Relaxed structures: Fm-3m LuS(100) on Fm-3m BaSe(100)

8 cells of LuS(100) on 5 of BaSe(100), with [010] along [01-3]; the film is strained by −2.1% and −2.1% in the plane and +0.5% along its normal. The learned potential PET-MAD placed the film on the substrate, for up to three pairs of terminations. DFT then relaxed up to 6 Å on each side of the interface, with the rest of the substrate held and the rest of the film rigid, and the same atoms of each slab alone.

The interface (30 Ba, 40 Lu, 40 S and 30 Se atoms), relaxed in r2SCAN+rVV10:
140
Lattice="4.6734 9.3468 0 -9.3468 4.6734 0 0 0 44.8" pbc="T T F"
Se 0.002 0.005 7.08
Ba -2.334 2.34 7.103
Se -4.672 4.679 7.08
Se 0.002 4.679 7.08
Ba -7.008 7.014 7.103
Ba -2.334 7.014 7.103
Ba 2.339 7.014 7.103
Se -4.672 9.352 7.08
Se 0.002 9.352 7.08
Ba -2.334 11.687 7.103
Ba 0.003 0.005 10.332
Se -2.335 2.343 10.338
Ba -4.67 4.679 10.332
Ba 0.003 4.679 10.332
Se -7.008 7.017 10.338
Se -2.335 7.017 10.338
Se 2.338 7.017 10.338
Ba -4.67 9.352 10.332
Ba 0.003 9.352 10.332
Se -2.335 11.69 10.338
Se 0 0 13.653
Ba -2.337 2.337 13.653
Se -4.673 4.673 13.653
Se 0 4.673 13.653
Ba -7.01 7.01 13.653
Ba -2.337 7.01 13.653
Ba 2.337 7.01 13.653
Se -4.673 9.347 13.653
Se 0 9.347 13.653
Ba -2.337 11.684 13.653
Ba 0 0 16.958
Se -2.337 2.337 16.958
Ba -4.673 4.673 16.958
Ba 0 4.673 16.958
Se -7.01 7.01 16.958
Se -2.337 7.01 16.958
Se 2.337 7.01 16.958
Ba -4.673 9.347 16.958
Ba 0 9.347 16.958
Se -2.337 11.684 16.958
Ba -2.34 7.007 20.19
Se 4.667 9.344 20.21
Ba -2.356 2.329 20.283
Se -4.694 4.67 20.274
Se -0.003 4.656 20.276
Ba -7.02 7.021 20.282
Ba 2.337 6.995 20.283
Se 0.01 9.345 20.273
Se -4.678 9.359 20.272
Ba -2.329 11.687 20.283
Se -2.337 7.005 23.339
Ba 4.657 9.348 23.416
Ba -0.104 4.621 23.518
Ba -4.731 4.773 23.513
Ba 0.034 9.241 23.516
Ba -4.573 9.387 23.511
Se -2.417 2.19 23.676
Se 2.474 6.943 23.681
Se -7.16 7.064 23.676
Se -2.296 11.827 23.682
S 4.62 9.322 26.541
S -1.07 3.578 26.642
S -5.806 5.657 26.639
S 1.011 8.312 26.634
S -3.725 10.394 26.632
Lu -2.337 1.28 26.697
S 2.265 4.655 26.667
Lu -8.1 6.934 26.707
Lu 3.307 7.04 26.669
S -0.055 11.653 26.668
Lu -2.442 12.687 26.677
S -2.409 6.984 26.758
Lu -3.45 4.606 27.043
Lu -0.034 5.939 27.043
Lu -4.784 8.04 27.037
Lu -1.349 9.356 27.037
Lu 4.609 9.324 29.287
S 1.123 2.293 29.437
Lu -1.19 3.503 29.382
Lu 2.269 4.649 29.396
Lu -5.885 5.776 29.38
Lu -2.405 6.987 29.449
S 3.419 7.006 29.425
Lu 1.079 8.198 29.378
Lu -3.613 10.467 29.376
S 2.292 10.511 29.433
Lu -0.065 11.657 29.397
S -2.422 12.807 29.427
S -3.55 4.631 29.566
S -0.049 5.841 29.567
S -4.758 8.134 29.564
S -1.257 9.34 29.564
Lu 1.1 2.315 32.142
S -1.237 3.483 32.142
Lu -3.573 4.651 32.142
S 2.268 4.651 32.142
S -5.91 5.82 32.142
Lu -0.068 5.82 32.142
S -2.405 6.988 32.142
Lu 3.437 6.988 32.142
Lu -4.742 8.156 32.142
S 1.1 8.156 32.142
Lu -1.237 9.325 32.142
S 4.605 9.325 32.142
S -3.573 10.493 32.142
Lu 2.268 10.493 32.142
S -0.068 11.662 32.142
Lu -2.405 12.83 32.142
S 1.099 2.314 34.78
S -3.575 4.651 34.78
S -0.07 5.819 34.78
S 3.436 6.987 34.78
S -4.743 8.156 34.78
S -1.238 9.324 34.78
S 2.267 10.492 34.78
S -2.406 12.829 34.78
Lu -1.237 3.481 34.856
Lu 2.268 4.649 34.856
Lu -5.91 5.817 34.856
Lu -2.405 6.986 34.856
Lu 1.1 8.154 34.856
Lu 4.605 9.322 34.856
Lu -3.573 10.491 34.856
Lu -0.068 11.659 34.856
Lu 1.102 2.309 37.348
Lu -3.572 4.646 37.348
Lu -0.067 5.814 37.348
Lu 3.439 6.983 37.348
Lu -4.74 8.151 37.348
Lu -1.235 9.319 37.348
Lu 2.27 10.488 37.348
Lu -2.403 12.824 37.348
S -1.235 3.479 37.71
S 2.27 4.647 37.71
S -5.908 5.816 37.71
S -2.403 6.984 37.71
S 1.102 8.152 37.71
S 4.607 9.321 37.71
S -3.571 10.489 37.71
S -0.066 11.657 37.71

The strained slab of Fm-3m LuS(100) alone (40 Lu and 40 S atoms), relaxed in r2SCAN+rVV10:
80
Lattice="4.6734 9.3468 0 -9.3468 4.6734 0 0 0 25.6" pbc="T T F"
S -1.23 3.478 7.201
S 2.275 4.647 7.201
S -5.903 5.815 7.201
S -2.398 6.983 7.201
S 1.107 8.152 7.201
S 4.612 9.32 7.201
S -3.567 10.489 7.201
S -0.061 11.657 7.201
Lu 1.107 2.31 7.626
Lu -3.567 4.647 7.626
Lu -0.062 5.815 7.626
Lu 3.443 6.984 7.626
Lu -4.735 8.152 7.626
Lu -1.23 9.32 7.626
Lu 2.275 10.489 7.626
Lu -2.398 12.825 7.626
Lu -1.233 3.479 10.007
Lu 2.272 4.648 10.007
Lu -5.906 5.816 10.007
Lu -2.401 6.984 10.007
Lu 1.104 8.153 10.007
Lu 4.609 9.321 10.007
Lu -3.57 10.489 10.007
Lu -0.065 11.658 10.007
S 1.103 2.311 10.194
S -3.57 4.648 10.194
S -0.065 5.816 10.194
S 3.44 6.984 10.194
S -4.738 8.153 10.194
S -1.233 9.321 10.194
S 2.272 10.489 10.194
S -2.401 12.826 10.194
Lu 1.101 2.312 12.802
S -1.235 3.48 12.802
Lu -3.572 4.649 12.802
S 2.27 4.649 12.802
S -5.909 5.817 12.802
Lu -0.067 5.817 12.802
S -2.404 6.986 12.802
Lu 3.438 6.986 12.802
Lu -4.74 8.154 12.802
S 1.102 8.154 12.802
Lu -1.235 9.322 12.802
S 4.607 9.322 12.802
S -3.572 10.491 12.802
Lu 2.27 10.491 12.802
S -0.067 11.659 12.802
Lu -2.403 12.827 12.802
S 1.1 2.311 15.44
S -3.573 4.648 15.44
S -0.068 5.816 15.44
S 3.437 6.985 15.44
S -4.742 8.153 15.44
S -1.236 9.322 15.44
S 2.269 10.49 15.44
S -2.405 12.827 15.44
Lu -1.235 3.478 15.516
Lu 2.27 4.646 15.516
Lu -5.909 5.815 15.516
Lu -2.404 6.983 15.516
Lu 1.101 8.152 15.516
Lu 4.606 9.32 15.516
Lu -3.572 10.488 15.516
Lu -0.067 11.657 15.516
Lu 1.103 2.307 18.008
Lu -3.57 4.643 18.008
Lu -0.065 5.812 18.008
Lu 3.44 6.98 18.008
Lu -4.739 8.148 18.008
Lu -1.233 9.317 18.008
Lu 2.272 10.485 18.008
Lu -2.402 12.822 18.008
S -1.233 3.476 18.37
S 2.272 4.645 18.37
S -5.907 5.813 18.37
S -2.402 6.981 18.37
S 1.103 8.15 18.37
S 4.609 9.318 18.37
S -3.57 10.486 18.37
S -0.065 11.655 18.37
